Relaxed structures: Fm-3m CaO(100) on P2/c NiWO4(010)

4 cells of CaO(100) on 1 of NiWO4(010), with [001] along [001]; the film is strained by +2.0% and −4.9% in the plane and +1.1% along its normal. The learned potential PET-MAD placed the film on the substrate, for up to three pairs of terminations. DFT then relaxed up to 6 Å on each side of the interface, with the rest of the substrate held and the rest of the film rigid, and the same atoms of each slab alone.

The interface (32 Ca, 16 Ni, 96 O and 16 W atoms), relaxed in r2SCAN+rVV10:
160
Lattice="4.89 0 0 -0.0401 9.1138 0 0 0 53.76" pbc="T T F"
O 4.546 1.177 6.613
O 2.77 3.378 6.611
O 4.526 5.735 6.611
O 2.751 7.935 6.61
Ni 1.202 4.556 7.115
Ni 1.182 9.112 7.115
W 3.656 2.277 7.692
W 3.636 6.834 7.692
O 2.158 1.258 8.216
O 0.262 3.3 8.216
O 2.138 5.814 8.216
O 0.242 7.858 8.217
O 4.588 1.259 9.4
O 2.721 3.3 9.395
O 4.567 5.817 9.4
O 2.701 7.857 9.396
W 1.211 2.278 9.866
W 1.191 6.835 9.866
Ni 3.646 4.554 10.714
Ni 3.626 9.111 10.714
O 1.974 1.113 10.982
O 0.451 3.445 10.982
O 1.954 5.67 10.982
O 0.43 8.002 10.983
O 4.423 1.094 12.398
O 2.892 3.463 12.398
O 4.403 5.651 12.398
O 2.871 8.02 12.398
Ni 1.222 0 12.601
Ni 1.202 4.557 12.601
W 3.657 2.278 13.523
W 3.637 6.835 13.523
O 2.094 1.265 13.925
O 0.332 3.292 13.925
O 2.073 5.822 13.925
O 0.311 7.849 13.925
O 4.538 1.265 15.146
O 2.776 3.292 15.146
O 4.518 5.822 15.146
O 2.756 7.849 15.146
W 1.212 2.278 15.547
W 1.192 6.835 15.547
Ni 3.667 0 16.47
Ni 3.647 4.557 16.47
O 1.978 1.094 16.672
O 0.447 3.463 16.672
O 1.958 5.651 16.672
O 0.427 8.02 16.672
O 4.423 1.094 18.032
O 2.892 3.463 18.032
O 4.403 5.651 18.032
O 2.871 8.02 18.032
Ni 1.222 0 18.234
Ni 1.202 4.557 18.234
W 3.657 2.278 19.156
W 3.637 6.835 19.156
O 2.094 1.265 19.558
O 0.332 3.292 19.558
O 2.073 5.822 19.558
O 0.311 7.849 19.558
O 4.538 1.265 20.779
O 2.776 3.292 20.779
O 4.518 5.822 20.779
O 2.756 7.849 20.779
W 1.212 2.278 21.181
W 1.192 6.835 21.181
Ni 3.667 0 22.103
Ni 3.647 4.557 22.103
O 1.978 1.094 22.306
O 0.447 3.463 22.306
O 1.958 5.651 22.306
O 0.427 8.02 22.306
O 4.422 1.089 23.706
O 2.898 3.446 23.694
O 4.402 5.646 23.706
O 2.878 8.003 23.694
Ni 1.205 4.551 23.893
Ni 1.185 9.108 23.893
W 3.665 2.283 24.83
W 3.645 6.84 24.83
O 2.106 1.251 25.229
O 0.336 3.269 25.223
O 2.086 5.808 25.229
O 0.316 7.826 25.223
O 4.565 1.209 26.485
O 2.788 3.285 26.468
O 4.545 5.766 26.485
O 2.768 7.842 26.468
W 1.226 2.227 26.866
W 1.206 6.783 26.866
Ni 3.644 4.49 27.856
Ni 3.624 9.047 27.856
O 2.077 1.14 28.009
O 0.414 3.388 27.966
O 2.057 5.697 28.009
O 0.394 7.945 27.966
O 3.562 4.394 29.877
O 3.543 8.951 29.877
Ca 1.112 4.405 30.062
Ca 1.092 8.962 30.061
Ca 3.544 2.122 30.196
Ca 3.524 6.679 30.196
O 1.073 2.12 30.439
O 1.053 6.677 30.439
Ca 1.1 2.114 32.64
O 3.541 2.113 32.591
O 1.099 4.393 32.649
Ca 1.08 6.671 32.64
O 3.521 6.67 32.591
O 1.079 8.95 32.649
Ca 3.542 4.392 32.659
Ca 3.522 8.949 32.659
O 1.103 2.113 35.046
Ca 3.548 2.113 35.046
Ca 1.093 4.391 35.046
O 3.538 4.391 35.046
O 1.083 6.67 35.046
Ca 3.528 6.67 35.046
Ca 1.073 8.948 35.046
O 3.518 8.948 35.046
Ca 1.103 2.113 37.469
O 3.548 2.113 37.469
O 1.093 4.391 37.469
Ca 3.538 4.391 37.469
Ca 1.083 6.67 37.469
O 3.528 6.67 37.469
O 1.073 8.948 37.469
Ca 3.518 8.948 37.469
O 1.103 2.113 39.891
Ca 3.548 2.113 39.891
Ca 1.093 4.391 39.891
O 3.538 4.391 39.891
O 1.083 6.67 39.891
Ca 3.528 6.67 39.891
Ca 1.073 8.948 39.891
O 3.518 8.948 39.891
Ca 1.103 2.113 42.314
O 3.548 2.113 42.314
O 1.093 4.391 42.314
Ca 3.538 4.391 42.314
Ca 1.083 6.67 42.314
O 3.528 6.67 42.314
O 1.073 8.948 42.314
Ca 3.518 8.948 42.314
O 1.1 2.112 44.711
Ca 3.551 2.111 44.724
Ca 1.096 4.389 44.724
O 3.535 4.391 44.711
O 1.08 6.669 44.711
Ca 3.531 6.668 44.724
Ca 1.076 8.946 44.724
O 3.515 8.947 44.711
Ca 1.104 2.11 47.116
O 3.547 2.11 47.078
O 1.092 4.388 47.078
Ca 3.539 4.388 47.116
Ca 1.084 6.667 47.116
O 3.527 6.667 47.078
O 1.072 8.945 47.078
Ca 3.519 8.945 47.116

The strained slab of Fm-3m CaO(100) alone (32 Ca and 32 O atoms), relaxed in r2SCAN+rVV10:
64
Lattice="4.89 0 0 -0.0401 9.1138 0 0 0 30.24" pbc="T T F"
O 1.098 2.102 6.719
Ca 3.546 2.102 6.694
Ca 1.09 4.38 6.694
O 3.534 4.38 6.719
O 1.079 6.659 6.719
Ca 3.525 6.659 6.694
Ca 1.07 8.937 6.694
O 3.513 8.937 6.719
Ca 1.099 2.102 9.08
O 3.544 2.102 9.069
O 1.089 4.381 9.069
Ca 3.534 4.381 9.079
Ca 1.079 6.659 9.079
O 3.524 6.659 9.069
O 1.069 8.938 9.069
Ca 3.514 8.938 9.08
O 1.099 2.103 11.486
Ca 3.544 2.103 11.486
Ca 1.089 4.381 11.486
O 3.534 4.381 11.486
O 1.079 6.66 11.486
Ca 3.524 6.66 11.486
Ca 1.069 8.938 11.486
O 3.514 8.938 11.486
Ca 1.099 2.103 13.909
O 3.544 2.103 13.909
O 1.089 4.381 13.909
Ca 3.534 4.381 13.909
Ca 1.079 6.66 13.909
O 3.524 6.66 13.909
O 1.069 8.938 13.909
Ca 3.514 8.938 13.909
O 1.099 2.103 16.332
Ca 3.544 2.103 16.332
Ca 1.089 4.381 16.332
O 3.534 4.381 16.332
O 1.079 6.66 16.332
Ca 3.524 6.66 16.332
Ca 1.069 8.938 16.332
O 3.514 8.938 16.332
Ca 1.099 2.103 18.755
O 3.544 2.103 18.755
O 1.089 4.381 18.755
Ca 3.534 4.381 18.755
Ca 1.079 6.66 18.755
O 3.524 6.66 18.755
O 1.069 8.938 18.755
Ca 3.514 8.938 18.755
O 1.097 2.102 21.151
Ca 3.548 2.101 21.164
Ca 1.093 4.38 21.164
O 3.532 4.381 21.151
O 1.077 6.659 21.151
Ca 3.528 6.658 21.164
Ca 1.073 8.936 21.164
O 3.512 8.938 21.151
O 3.544 2.1 23.518
O 1.089 4.378 23.518
O 3.523 6.657 23.518
O 1.069 8.935 23.518
Ca 1.101 2.1 23.557
Ca 3.536 4.378 23.557
Ca 1.081 6.657 23.557
Ca 3.515 8.935 23.557
